Relaxed structures from a DFT study of the reaction N-H* + AlCl3 → N-AlCl2* + HCl (first ligand exchange) on β-Si3N4(0001) with 6.0 NH2 and 6.0 NH per nm²

They can include metastable forms and reference structures, such as a clean host or a free molecule. Learned potentials proposed many of the starting structures, and made any amorphous part.

A slab (H45N69Si45), relaxed in r2SCAN+rVV10 with the first 60 atoms held:
159
Lattice="13.1581 0 0 -6.5791 11.3953 0 0 0 25" pbc="T T F"
H 10.907 0.976 6
H 6.859 1.361 6
H 1.971 1.461 6
H 4.328 4.775 6
H 0.28 5.159 6
H 8.55 5.26 6
H -2.251 8.573 6
H 6.859 8.958 6
H 1.971 9.058 6
H 4.546 1.866 6.36
H -0.657 2.727 6.36
H 9.269 3.005 6.359
H -2.033 5.664 6.36
H 5.922 6.525 6.36
H 2.689 6.803 6.359
H 4.546 9.463 6.36
H -0.657 10.323 6.36
H -3.89 10.602 6.359
N 8.772 0 7.197
Si 10.487 0.212 7.197
Si 7.731 1.379 7.197
Si 1.52 2.207 7.197
N -0.203 2.392 7.197
N 4.609 2.426 7.197
N 8.752 2.779 7.197
N 2.193 3.798 7.197
Si 3.908 4.011 7.197
Si 1.152 5.177 7.197
Si 8.099 6.006 7.197
N -1.97 6.225 7.197
N 6.376 6.191 7.197
N 2.173 6.577 7.197
N -4.386 7.597 7.197
Si -2.672 7.809 7.197
Si 7.731 8.975 7.197
Si 1.52 9.804 7.197
N -0.203 9.989 7.197
N 4.609 10.023 7.197
N -4.406 10.375 7.197
N 4.386 0 8.649
N 10.985 1.02 8.649
N 1.97 1.372 8.649
N 6.783 1.406 8.649
Si 5.059 1.591 8.649
Si -1.152 2.42 8.649
Si 9.251 3.586 8.649
N -2.193 3.799 8.649
N 4.406 4.818 8.649
N 0.203 5.205 8.649
N 8.549 5.171 8.649
Si -1.52 5.389 8.649
Si 5.427 6.218 8.649
Si 2.672 7.384 8.649
N 4.386 7.597 8.649
N -2.173 8.617 8.649
N 1.97 8.969 8.649
N 6.782 9.003 8.649
Si 5.059 9.188 8.649
Si -1.152 10.017 8.649
Si -3.908 11.183 8.649
N 8.772 0 10.131
Si 10.493 0.2 10.102
Si 7.738 1.39 10.102
Si 1.506 2.208 10.102
N -0.219 2.392 10.095
N 4.617 2.413 10.095
N 8.76 2.792 10.095
N 2.193 3.798 10.131
Si 3.914 3.999 10.102
Si 1.159 5.189 10.102
Si 8.085 6.006 10.102
N -1.962 6.212 10.095
N 6.36 6.19 10.095
N 2.181 6.591 10.095
N -4.386 7.597 10.131
Si -2.665 7.797 10.102
Si 7.738 8.987 10.102
Si 1.506 9.805 10.102
N -0.219 9.989 10.095
N 4.617 10.01 10.095
N -4.398 10.389 10.095
N 4.386 0 11.649
N 10.99 1.003 11.556
N 1.952 1.376 11.556
N 6.795 1.419 11.556
Si 5.075 1.587 11.556
Si -1.163 2.408 11.556
Si 9.246 3.602 11.556
N -2.193 3.798 11.649
N 4.411 4.801 11.556
N 0.216 5.218 11.556
N 8.531 5.175 11.556
Si -1.504 5.385 11.556
Si 5.416 6.207 11.556
Si 2.667 7.4 11.556
N 4.386 7.597 11.649
N -2.168 8.6 11.556
N 1.952 8.973 11.556
N 6.795 9.016 11.556
Si 5.075 9.184 11.556
Si -1.163 10.005 11.556
Si -3.912 11.198 11.556
N -0.157 2.421 12.938
N 4.562 2.452 12.938
N 8.753 2.725 12.938
N 6.422 6.218 12.938
N -2.017 6.251 12.938
N 2.174 6.523 12.938
N -0.157 10.017 12.938
N 4.562 10.049 12.938
N -4.404 10.321 12.938
Si 10.476 0.227 13.019
Si 7.723 1.363 13.019
Si 1.537 2.209 13.019
Si 3.897 4.025 13.019
Si 1.144 5.161 13.019
Si 8.116 6.007 13.019
Si -2.682 7.824 13.019
Si 7.723 8.959 13.019
Si 1.537 9.806 13.019
N 8.772 0 13.184
N 2.193 3.799 13.183
N -4.386 7.597 13.183
H 4.145 1.819 13.62
H 9.509 2.681 13.62
H -0.496 3.099 13.619
H -2.434 5.618 13.62
H 2.93 6.479 13.62
H 6.082 6.896 13.62
H 4.146 9.416 13.62
H -3.648 10.277 13.62
H -0.497 10.694 13.62
N 10.918 1.129 14.426
N 6.722 1.293 14.427
N 2.098 1.376 14.427
N 4.338 4.927 14.427
N 0.143 5.091 14.427
N 8.677 5.175 14.427
N -2.241 8.725 14.427
N 6.722 8.89 14.427
N 2.098 8.974 14.427
H 1.786 0.425 14.558
H 11.897 1.336 14.557
H 6.054 2.039 14.559
H 8.363 4.225 14.561
H 5.318 5.132 14.559
H -0.524 5.837 14.559
H 1.785 8.023 14.561
H -1.261 8.93 14.559
H 6.056 9.637 14.559
H 10.49 0.804 15.282
H 7.217 1.083 15.282
H 2.031 1.91 15.282
H 3.909 4.602 15.282
H 0.639 4.881 15.281
H 8.612 5.711 15.281
H -2.671 8.4 15.281
H 7.219 8.681 15.281
H 2.033 9.509 15.282

A slab (AlCl3H45N69Si45), relaxed in r2SCAN+rVV10 with the first 60 atoms held:
163
Lattice="13.1581 0 0 -6.5791 11.3953 0 0 0 25" pbc="T T F"
H 10.907 0.976 6
H 6.859 1.361 6
H 1.971 1.461 6
H 4.328 4.775 6
H 0.28 5.159 6
H 8.55 5.26 6
H -2.251 8.573 6
H 6.859 8.958 6
H 1.971 9.058 6
H 4.546 1.866 6.36
H -0.657 2.727 6.36
H 9.269 3.005 6.359
H -2.033 5.664 6.36
H 5.922 6.525 6.36
H 2.689 6.803 6.359
H 4.546 9.463 6.36
H -0.657 10.323 6.36
H -3.89 10.602 6.359
N 8.772 0 7.197
Si 10.487 0.212 7.197
Si 7.731 1.379 7.197
Si 1.52 2.207 7.197
N -0.203 2.392 7.197
N 4.609 2.426 7.197
N 8.752 2.779 7.197
N 2.193 3.798 7.197
Si 3.908 4.011 7.197
Si 1.152 5.177 7.197
Si 8.099 6.006 7.197
N -1.97 6.225 7.197
N 6.376 6.191 7.197
N 2.173 6.577 7.197
N -4.386 7.597 7.197
Si -2.672 7.809 7.197
Si 7.731 8.975 7.197
Si 1.52 9.804 7.197
N -0.203 9.989 7.197
N 4.609 10.023 7.197
N -4.406 10.375 7.197
N 4.386 0 8.649
N 10.985 1.02 8.649
N 1.97 1.372 8.649
N 6.783 1.406 8.649
Si 5.059 1.591 8.649
Si -1.152 2.42 8.649
Si 9.251 3.586 8.649
N -2.193 3.799 8.649
N 4.406 4.818 8.649
N 0.203 5.205 8.649
N 8.549 5.171 8.649
Si -1.52 5.389 8.649
Si 5.427 6.218 8.649
Si 2.672 7.384 8.649
N 4.386 7.597 8.649
N -2.173 8.617 8.649
N 1.97 8.969 8.649
N 6.782 9.003 8.649
Si 5.059 9.188 8.649
Si -1.152 10.017 8.649
Si -3.908 11.183 8.649
N 8.77 0 10.126
Si 10.491 0.207 10.102
Si 7.738 1.394 10.103
Si 1.506 2.206 10.103
N -0.219 2.391 10.094
N 4.619 2.41 10.097
N 8.76 2.794 10.094
N 2.192 3.797 10.126
Si 3.914 3.995 10.101
Si 1.156 5.184 10.101
Si 8.089 6.007 10.102
N -1.962 6.214 10.093
N 6.363 6.19 10.092
N 2.18 6.587 10.089
N -4.385 7.599 10.127
Si -2.665 7.799 10.104
Si 7.739 8.987 10.105
Si 1.506 9.808 10.09
N -0.219 9.984 10.101
N 4.611 10.01 10.101
N -4.397 10.39 10.097
Si 2.678 7.39 11.539
N 1.966 8.973 11.543
N 10.971 1.019 11.551
N 1.959 1.379 11.556
N 6.802 1.417 11.558
Si 5.083 1.587 11.562
Si -1.165 2.413 11.556
Si 9.247 3.604 11.557
N -2.192 3.804 11.646
N 4.406 4.801 11.552
N 0.214 5.226 11.553
N 8.53 5.177 11.555
Si -1.507 5.391 11.556
Si 5.419 6.198 11.55
N 4.391 7.591 11.643
N -2.17 8.599 11.561
N 6.798 9.008 11.564
Si 5.079 9.182 11.556
Si -1.162 9.997 11.567
Si -3.907 11.202 11.559
N -2.185 11.392 11.66
N -0.153 2.424 12.932
N 4.575 2.46 12.939
N 8.75 2.736 12.939
N 6.424 6.208 12.933
N -2.017 6.257 12.937
N 2.19 6.517 12.937
N 4.57 10.059 12.936
N -4.412 10.334 12.943
Si 10.493 0.245 13.031
Si 7.721 1.38 13.034
Si 1.542 2.212 13.022
Si 3.9 4.022 13.019
Si 1.134 5.154 13.019
Si 8.119 6.001 13.024
Si -2.684 7.827 13.031
Si 7.737 8.963 13.024
Si 1.543 9.85 12.967
N -0.147 9.986 12.96
N 8.782 0.01 13.171
N 2.195 3.804 13.167
N 8.766 7.592 13.172
H 4.181 1.83 13.637
H 9.49 2.71 13.64
H -0.493 3.09 13.625
H -2.41 5.622 13.63
H 2.993 6.367 13.557
H -3.655 10.286 13.626
H 6.019 6.789 13.659
H -0.49 10.654 13.652
H 4.96 9.653 13.78
H 1.835 7.886 14.097
H 3.112 8.86 14.252
N 10.933 1.123 14.434
N 6.735 1.291 14.427
N 2.114 1.4 14.43
N 4.319 4.946 14.416
N 0.139 5.098 14.421
N 8.672 5.186 14.434
N -2.288 8.734 14.434
N 2.091 8.86 14.368
H -0.524 5.852 14.537
N 6.76 8.974 14.467
H 1.834 0.445 14.591
H 11.903 1.37 14.559
H 6.065 2.015 14.627
H 8.365 4.243 14.617
H 5.294 5.08 14.635
H -1.335 8.965 14.667
H 6.542 9.875 14.874
H 7.097 8.37 15.204
H 10.524 0.775 15.293
H 7.109 0.864 15.261
H 2.094 1.943 15.281
H 3.78 4.758 15.25
H 0.658 4.971 15.281
H 8.732 5.734 15.28
H -2.806 8.499 15.269
Al 1.866 9.05 16.262
Cl 0.039 10.053 16.677
Cl 3.589 10.147 16.887
Cl 1.895 7.038 16.971

A slab (AlCl3H45N69Si45), relaxed in r2SCAN+rVV10 with the first 60 atoms held:
163
Lattice="13.1581 0 0 -6.5791 11.3953 0 0 0 25" pbc="T T F"
H 10.907 0.976 6
H 6.859 1.361 6
H 1.971 1.461 6
H 4.328 4.775 6
H 0.28 5.159 6
H 8.55 5.26 6
H -2.251 8.573 6
H 6.859 8.958 6
H 1.971 9.058 6
H 4.546 1.866 6.36
H -0.657 2.727 6.36
H 9.269 3.005 6.359
H -2.033 5.664 6.36
H 5.922 6.525 6.36
H 2.689 6.803 6.359
H 4.546 9.463 6.36
H -0.657 10.323 6.36
H -3.89 10.602 6.359
N 8.772 0 7.197
Si 10.487 0.212 7.197
Si 7.731 1.379 7.197
Si 1.52 2.207 7.197
N -0.203 2.392 7.197
N 4.609 2.426 7.197
N 8.752 2.779 7.197
N 2.193 3.798 7.197
Si 3.908 4.011 7.197
Si 1.152 5.177 7.197
Si 8.099 6.006 7.197
N -1.97 6.225 7.197
N 6.376 6.191 7.197
N 2.173 6.577 7.197
N -4.386 7.597 7.197
Si -2.672 7.809 7.197
Si 7.731 8.975 7.197
Si 1.52 9.804 7.197
N -0.203 9.989 7.197
N 4.609 10.023 7.197
N -4.406 10.375 7.197
N 4.386 0 8.649
N 10.985 1.02 8.649
N 1.97 1.372 8.649
N 6.783 1.406 8.649
Si 5.059 1.591 8.649
Si -1.152 2.42 8.649
Si 9.251 3.586 8.649
N -2.193 3.799 8.649
N 4.406 4.818 8.649
N 0.203 5.205 8.649
N 8.549 5.171 8.649
Si -1.52 5.389 8.649
Si 5.427 6.218 8.649
Si 2.672 7.384 8.649
N 4.386 7.597 8.649
N -2.173 8.617 8.649
N 1.97 8.969 8.649
N 6.782 9.003 8.649
Si 5.059 9.188 8.649
Si -1.152 10.017 8.649
Si -3.908 11.183 8.649
N 8.77 0 10.121
Si 10.491 0.208 10.102
Si 7.739 1.394 10.102
Si 1.506 2.207 10.103
N -0.219 2.394 10.095
N 4.618 2.41 10.096
N 8.76 2.795 10.096
N 2.192 3.797 10.126
Si 3.913 3.995 10.101
Si 1.156 5.184 10.102
Si 8.089 6.007 10.102
N -1.961 6.213 10.095
N 6.363 6.189 10.093
N 2.18 6.587 10.09
N -4.385 7.598 10.125
Si -2.665 7.798 10.103
Si 7.739 8.987 10.105
Si 1.506 9.809 10.089
N -0.219 9.984 10.101
N 4.61 10.01 10.1
N -4.398 10.39 10.097
N 10.972 1.022 11.549
Si 5.418 6.198 11.55
Si 2.678 7.392 11.539
N 1.967 8.973 11.542
N 1.958 1.379 11.556
N 6.799 1.417 11.556
Si 5.081 1.585 11.56
Si -1.165 2.414 11.557
Si 9.247 3.606 11.56
N 4.406 4.799 11.553
N 0.217 5.226 11.557
N 8.531 5.178 11.555
Si -1.504 5.393 11.561
N 4.391 7.59 11.639
N -2.173 8.6 11.558
N 6.798 9.007 11.563
Si 5.078 9.181 11.554
Si -1.162 9.996 11.567
Si -3.908 11.202 11.559
N -2.192 3.806 11.651
N -2.185 11.391 11.66
N -0.155 2.416 12.936
N 4.577 2.455 12.94
N 8.744 2.74 12.943
N 6.423 6.209 12.933
N -2.006 6.265 12.942
N 2.193 6.522 12.942
N 4.573 10.056 12.936
N -4.412 10.336 12.944
Si 10.495 0.241 13.026
Si 7.72 1.377 13.028
Si 1.541 2.211 13.022
Si 3.902 4.018 13.02
Si 1.138 5.157 13.023
Si 8.119 6.002 13.025
Si -2.686 7.829 13.029
Si 7.739 8.963 13.023
Si 1.543 9.854 12.963
N -0.147 9.982 12.961
N 8.785 0.013 13.146
N 2.195 3.803 13.169
N 8.765 7.591 13.164
H 4.18 1.825 13.636
H 9.483 2.716 13.644
H -0.504 3.073 13.633
H -2.377 5.631 13.647
H 3 6.372 13.556
H -3.651 10.281 13.623
H -0.491 10.655 13.649
H 6.002 6.764 13.669
H 5.035 9.681 13.762
H 1.878 7.911 14.116
H 3.143 8.909 14.216
N 10.924 1.093 14.447
N 6.737 1.257 14.428
N 2.116 1.401 14.43
N 4.322 4.938 14.417
N 0.155 5.106 14.435
N 8.668 5.191 14.439
N -2.298 8.751 14.429
N 2.126 8.893 14.367
N 6.765 9.004 14.466
H 1.852 0.442 14.591
H 11.887 1.337 14.618
H 6.072 1.989 14.625
H 8.357 4.251 14.628
H 5.296 5.079 14.638
H -0.465 5.884 14.606
H -1.331 8.887 14.68
H 6.633 9.906 14.905
H 6.994 8.331 15.183
H 10.435 0.818 15.29
H 7.207 0.935 15.265
H 2.111 1.942 15.282
H 3.784 4.758 15.252
H 0.662 4.882 15.282
H 8.735 5.744 15.281
H -2.821 8.486 15.253
Al 1.964 9.041 16.272
Cl 0.102 8.158 16.793
Cl 3.651 7.898 16.91
Cl 2.117 11.083 16.873

A slab (AlCl3H45N69Si45), relaxed in r2SCAN+rVV10 with the first 60 atoms held:
163
Lattice="13.1581 0 0 -6.5791 11.3953 0 0 0 25" pbc="T T F"
H 10.907 0.976 6
H 6.859 1.361 6
H 1.971 1.461 6
H 4.328 4.775 6
H 0.28 5.159 6
H 8.55 5.26 6
H -2.251 8.573 6
H 6.859 8.958 6
H 1.971 9.058 6
H 4.546 1.866 6.36
H -0.657 2.727 6.36
H 9.269 3.005 6.359
H -2.033 5.664 6.36
H 5.922 6.525 6.36
H 2.689 6.803 6.359
H 4.546 9.463 6.36
H -0.657 10.323 6.36
H -3.89 10.602 6.359
N 8.772 0 7.197
Si 10.487 0.212 7.197
Si 7.731 1.379 7.197
Si 1.52 2.207 7.197
N -0.203 2.392 7.197
N 4.609 2.426 7.197
N 8.752 2.779 7.197
N 2.193 3.798 7.197
Si 3.908 4.011 7.197
Si 1.152 5.177 7.197
Si 8.099 6.006 7.197
N -1.97 6.225 7.197
N 6.376 6.191 7.197
N 2.173 6.577 7.197
N -4.386 7.597 7.197
Si -2.672 7.809 7.197
Si 7.731 8.975 7.197
Si 1.52 9.804 7.197
N -0.203 9.989 7.197
N 4.609 10.023 7.197
N -4.406 10.375 7.197
N 4.386 0 8.649
N 10.985 1.02 8.649
N 1.97 1.372 8.649
N 6.783 1.406 8.649
Si 5.059 1.591 8.649
Si -1.152 2.42 8.649
Si 9.251 3.586 8.649
N -2.193 3.799 8.649
N 4.406 4.818 8.649
N 0.203 5.205 8.649
N 8.549 5.171 8.649
Si -1.52 5.389 8.649
Si 5.427 6.218 8.649
Si 2.672 7.384 8.649
N 4.386 7.597 8.649
N -2.173 8.617 8.649
N 1.97 8.969 8.649
N 6.782 9.003 8.649
Si 5.059 9.188 8.649
Si -1.152 10.017 8.649
Si -3.908 11.183 8.649
Si 10.492 0.199 10.103
Si 7.735 1.387 10.102
Si 1.507 2.207 10.105
N -0.218 2.397 10.1
N 4.613 2.411 10.094
N 8.756 2.789 10.09
N 2.19 3.802 10.138
Si 3.915 3.998 10.105
Si 1.159 5.192 10.097
Si 8.085 6.007 10.101
N -1.965 6.21 10.09
N 6.361 6.187 10.093
N 2.182 6.591 10.094
N -4.383 7.597 10.128
Si -2.664 7.8 10.103
Si 7.742 8.989 10.102
Si 1.505 9.804 10.103
N -0.219 9.986 10.095
N 4.621 10.012 10.094
N -4.396 10.392 10.096
N 2.192 11.393 10.13
Si -1.525 5.371 11.539
Si 2.69 7.412 11.543
N 10.986 1 11.557
N 1.955 1.384 11.562
N 6.792 1.42 11.554
Si 5.072 1.586 11.558
Si -1.169 2.402 11.557
Si 9.233 3.596 11.552
N 10.956 3.788 11.636
N 4.407 4.798 11.56
N 0.208 5.24 11.563
N 8.528 5.173 11.553
Si 5.418 6.201 11.556
N 4.402 7.602 11.636
N -2.15 8.582 11.564
N 1.954 8.97 11.557
N 6.805 9.016 11.557
Si 5.09 9.189 11.555
Si -1.158 10.002 11.562
Si -3.911 11.2 11.562
N -2.191 11.391 11.65
N -0.153 2.438 12.932
N 4.553 2.452 12.937
N 8.746 2.722 12.933
N -2.065 6.197 12.945
N 6.418 6.209 12.939
N 2.233 6.523 12.929
N -0.147 10.014 12.94
N 4.578 10.055 12.934
N -4.393 10.31 12.936
Si 10.476 0.222 13.025
Si 7.717 1.359 13.022
Si 1.539 2.204 13.038
Si 3.908 4.027 13.038
Si 1.194 5.178 12.977
Si 8.106 6.001 13.021
Si -2.682 7.815 13.027
Si 7.73 8.953 13.025
Si 1.549 9.803 13.027
N 8.77 0.001 13.174
N 2.183 3.808 13.205
N 8.775 7.585 13.172
H -2.651 5.58 13.521
H 4.149 1.824 13.632
H 9.495 2.698 13.623
H 3.024 6.42 13.57
H 6.073 6.874 13.631
H 4.182 9.426 13.631
H -3.646 10.274 13.629
H -0.483 10.697 13.62
H -0.618 2.784 13.763
H -0.807 5.712 14.04
N 10.906 1.109 14.437
N 6.719 1.283 14.424
N 2.116 1.371 14.422
N 4.33 4.934 14.429
N 8.7 5.172 14.41
N 0.164 5.576 14.419
N -2.209 8.692 14.426
N 6.733 8.874 14.429
N 2.135 8.994 14.428
H 1.821 0.411 14.536
H 0.424 6.561 14.539
H -1.236 8.954 14.499
H 6.051 2.022 14.585
H 8.391 4.231 14.596
H 5.297 5.14 14.623
H 2.042 8.004 14.574
H 6.08 9.626 14.591
H 11.872 1.189 14.718
H 10.331 0.931 15.248
H 7.184 1.013 15.278
H 2 1.884 15.287
H 3.788 4.783 15.269
H 8.806 5.71 15.258
H -2.531 8.293 15.299
H 7.219 8.623 15.279
H 2.138 9.507 15.297
Al 0.13 5.034 16.255
Cl -0.163 2.937 16.46
Cl 2.016 5.697 16.996
Cl -1.524 6.134 17.034

A slab (AlCl3H45N69Si45), relaxed in r2SCAN+rVV10 with the first 60 atoms held:
163
Lattice="13.1581 0 0 -6.5791 11.3953 0 0 0 25" pbc="T T F"
H 10.907 0.976 6
H 6.859 1.361 6
H 1.971 1.461 6
H 4.328 4.775 6
H 0.28 5.159 6
H 8.55 5.26 6
H -2.251 8.573 6
H 6.859 8.958 6
H 1.971 9.058 6
H 4.546 1.866 6.36
H -0.657 2.727 6.36
H 9.268 3.005 6.359
H -2.033 5.664 6.36
H 5.922 6.525 6.36
H 2.69 6.803 6.359
H 4.546 9.463 6.36
H -0.657 10.323 6.36
H -3.89 10.602 6.359
N 8.772 0 7.197
Si 10.487 0.212 7.197
Si 7.731 1.378 7.197
Si 1.52 2.207 7.197
N -0.203 2.392 7.197
N 4.609 2.426 7.197
N 8.752 2.779 7.197
N 2.193 3.798 7.197
Si 3.908 4.011 7.197
Si 1.152 5.177 7.197
Si 8.099 6.006 7.197
N -1.97 6.225 7.197
N 6.376 6.19 7.197
N 2.173 6.577 7.197
N -4.386 7.597 7.197
Si -2.672 7.809 7.197
Si 7.731 8.975 7.197
Si 1.52 9.804 7.197
N -0.203 9.989 7.197
N 4.609 10.023 7.197
N -4.406 10.375 7.197
N 4.386 0 8.649
N 10.985 1.02 8.649
N 1.97 1.372 8.649
N 6.782 1.406 8.649
Si 5.059 1.591 8.649
Si -1.152 2.42 8.649
Si 9.251 3.586 8.649
N -2.193 3.798 8.649
N 4.406 4.818 8.649
N 0.203 5.205 8.649
N 8.549 5.171 8.649
Si -1.52 5.39 8.649
Si 5.427 6.218 8.649
Si 2.672 7.384 8.649
N 4.386 7.597 8.649
N -2.173 8.617 8.649
N 1.97 8.969 8.649
N 6.782 9.003 8.649
Si 5.059 9.188 8.649
Si -1.152 10.017 8.649
Si -3.908 11.183 8.649
N 8.77 0 10.126
Si 10.49 0.207 10.103
Si 7.738 1.394 10.104
Si 1.506 2.207 10.103
N -0.219 2.391 10.094
N 4.619 2.41 10.098
N 8.76 2.794 10.095
N 2.192 3.797 10.127
Si 3.913 3.995 10.101
Si 1.156 5.184 10.101
Si 8.088 6.008 10.102
N -1.963 6.214 10.093
N 6.363 6.19 10.093
N 2.18 6.587 10.089
N -4.385 7.599 10.127
Si -2.665 7.799 10.104
Si 7.739 8.987 10.105
Si 1.506 9.808 10.091
N -0.219 9.984 10.101
N 4.611 10.01 10.102
N -4.398 10.39 10.098
Si 2.677 7.39 11.539
N 1.965 8.972 11.544
N 10.972 1.019 11.551
N 1.959 1.379 11.556
N 6.802 1.416 11.559
Si 5.083 1.587 11.563
Si -1.165 2.413 11.556
Si 9.247 3.604 11.558
N -2.193 3.804 11.647
N 4.406 4.802 11.552
N 0.213 5.226 11.553
N 8.53 5.177 11.555
Si -1.507 5.391 11.556
Si 5.419 6.198 11.551
N 4.391 7.591 11.644
N -2.17 8.599 11.562
N 6.798 9.008 11.564
Si 5.079 9.182 11.557
Si -1.162 9.998 11.567
Si -3.908 11.202 11.559
N -2.185 11.392 11.661
N -0.153 2.424 12.932
N 4.575 2.46 12.939
N 8.749 2.737 12.94
N 6.424 6.208 12.933
N -2.017 6.257 12.937
N 2.189 6.516 12.937
N 4.569 10.06 12.936
N -4.413 10.334 12.943
Si 10.493 0.245 13.031
Si 7.721 1.38 13.035
Si 1.542 2.212 13.022
Si 3.9 4.022 13.02
Si 1.134 5.153 13.019
Si 8.119 6.001 13.024
Si -2.685 7.827 13.032
Si 7.736 8.963 13.024
Si 1.543 9.85 12.967
N -0.147 9.986 12.96
N 8.782 0.01 13.172
N 2.195 3.804 13.168
N 8.766 7.592 13.172
H 4.182 1.83 13.638
H 9.489 2.711 13.641
H -0.493 3.09 13.625
H -2.409 5.622 13.631
H 2.991 6.369 13.558
H -3.656 10.286 13.626
H 6.018 6.788 13.66
H -0.491 10.653 13.653
H 4.959 9.652 13.78
H 1.83 7.887 14.101
H 3.111 8.856 14.253
N 10.933 1.123 14.434
N 6.735 1.292 14.427
N 2.113 1.4 14.43
N 4.319 4.946 14.417
N 0.139 5.098 14.422
N 8.67 5.186 14.436
N -2.289 8.734 14.435
N 2.09 8.86 14.37
H -0.523 5.852 14.54
N 6.759 8.974 14.467
H 1.834 0.444 14.591
H 11.903 1.371 14.557
H 6.065 2.015 14.628
H 8.363 4.244 14.62
H 5.295 5.079 14.636
H -1.336 8.965 14.669
H 6.542 9.875 14.874
H 7.094 8.369 15.204
H 10.526 0.775 15.293
H 7.108 0.864 15.262
H 2.092 1.943 15.282
H 3.78 4.757 15.251
H 0.659 4.969 15.282
H 8.733 5.735 15.28
H -2.808 8.5 15.269
Al 1.867 9.053 16.264
Cl 0.039 10.054 16.678
Cl 3.589 10.151 16.888
Cl 1.897 7.041 16.974

A slab (AlCl2H44N69Si45), relaxed in r2SCAN+rVV10 with the first 60 atoms held:
161
Lattice="13.1581 0 0 -6.5791 11.3953 0 0 0 25" pbc="T T F"
H 10.907 0.976 6
H 6.859 1.361 6
H 1.971 1.461 6
H 4.328 4.775 6
H 0.28 5.159 6
H 8.55 5.26 6
H -2.251 8.573 6
H 6.859 8.958 6
H 1.971 9.058 6
H 4.546 1.866 6.36
H -0.657 2.727 6.36
H 9.269 3.005 6.359
H -2.033 5.664 6.36
H 5.922 6.525 6.36
H 2.689 6.803 6.359
H 4.546 9.463 6.36
H -0.657 10.323 6.36
H -3.89 10.602 6.359
N 8.772 0 7.197
Si 10.487 0.212 7.197
Si 7.731 1.379 7.197
Si 1.52 2.207 7.197
N -0.203 2.392 7.197
N 4.609 2.426 7.197
N 8.752 2.779 7.197
N 2.193 3.798 7.197
Si 3.908 4.011 7.197
Si 1.152 5.177 7.197
Si 8.099 6.006 7.197
N -1.97 6.225 7.197
N 6.376 6.191 7.197
N 2.173 6.577 7.197
N -4.386 7.597 7.197
Si -2.672 7.809 7.197
Si 7.731 8.975 7.197
Si 1.52 9.804 7.197
N -0.203 9.989 7.197
N 4.609 10.023 7.197
N -4.406 10.375 7.197
N 4.386 0 8.649
N 10.985 1.02 8.649
N 1.97 1.372 8.649
N 6.783 1.406 8.649
Si 5.059 1.591 8.649
Si -1.152 2.42 8.649
Si 9.251 3.586 8.649
N -2.193 3.799 8.649
N 4.406 4.818 8.649
N 0.203 5.205 8.649
N 8.549 5.171 8.649
Si -1.52 5.389 8.649
Si 5.427 6.218 8.649
Si 2.672 7.384 8.649
N 4.386 7.597 8.649
N -2.173 8.617 8.649
N 1.97 8.969 8.649
N 6.782 9.003 8.649
Si 5.059 9.188 8.649
Si -1.152 10.017 8.649
Si -3.908 11.183 8.649
N 8.773 0 10.115
Si 10.493 0.195 10.096
Si 7.738 1.384 10.092
Si 1.505 2.208 10.11
N -0.223 2.402 10.088
N 4.613 2.41 10.097
N 8.742 2.799 10.102
N 2.193 3.798 10.128
Si 3.913 4.001 10.104
Si 1.156 5.186 10.102
Si 8.086 6.007 10.105
N -1.964 6.216 10.098
N 6.363 6.188 10.095
N 2.188 6.578 10.085
N -4.38 7.597 10.135
Si -2.662 7.803 10.101
Si 7.742 8.986 10.104
Si 1.511 9.804 10.09
N -0.214 9.995 10.098
N 4.629 10.011 10.095
N -4.393 10.391 10.105
N 10.972 1.016 11.538
N 6.784 1.387 11.542
Si -1.2 2.43 11.525
Si 2.682 7.388 11.54
N 1.988 8.964 11.513
N 1.947 1.387 11.575
Si 5.066 1.581 11.553
Si 9.207 3.599 11.578
N 4.429 4.788 11.561
N 0.204 5.216 11.551
N 8.521 5.185 11.573
Si -1.512 5.392 11.564
Si 5.427 6.201 11.563
N 4.399 7.591 11.646
N -2.163 8.62 11.552
N 6.81 9.002 11.561
Si 5.089 9.18 11.557
Si -1.117 10.008 11.588
Si -3.915 11.209 11.567
N 10.923 3.814 11.654
N -2.187 11.389 11.68
N -0.212 2.45 12.887
N 2.178 6.5 12.908
N 4.612 10.057 12.938
N -4.419 10.34 12.948
Si 10.508 0.224 13.007
Si 7.729 1.28 12.977
Si 1.459 2.23 13.035
N 4.573 2.441 12.955
N 8.687 2.704 12.968
Si 3.891 4.019 13.021
Si 1.141 5.148 13.014
Si 8.125 6.027 13.036
N 6.432 6.231 12.95
N -1.998 6.281 12.956
Si -2.673 7.848 12.995
Si 7.72 8.977 13.038
Si 1.568 9.764 12.985
N -0.125 9.991 12.974
N 2.227 11.361 13.141
N 2.194 3.787 13.151
N -4.365 7.623 13.206
H 4.178 1.801 13.64
H 9.464 2.637 13.63
H -0.571 3.06 13.617
H -2.435 5.649 13.63
H 2.927 6.462 13.599
H 6.073 6.895 13.635
H 4.136 9.431 13.596
H -3.925 10.62 13.79
N 2.269 8.922 14.318
N 6.682 1.057 14.416
N 10.901 1.138 14.421
N 4.321 4.918 14.426
N 0.167 5.058 14.427
N 8.71 5.196 14.43
H 5.998 1.805 14.515
H 1.938 7.979 14.463
N -2.031 8.709 14.457
N 6.742 8.901 14.451
H 11.872 1.357 14.596
N 1.612 1.532 14.581
H 8.403 4.245 14.574
H 5.296 5.121 14.587
H -0.504 5.774 14.644
H 6.034 9.606 14.591
Al -0.86 10.508 14.586
H 1.311 0.578 14.718
H -1.302 8.108 14.841
H 2.429 1.703 15.141
H 0.601 4.666 15.249
H -2.75 8.753 15.176
H 2.173 9.432 15.186
H 10.458 0.792 15.262
H 7.259 1.062 15.256
H 3.852 4.641 15.277
H 8.686 5.727 15.29
H 7.213 8.657 15.31
Cl 4.024 0.089 15.584
Cl 0.189 9.913 16.424
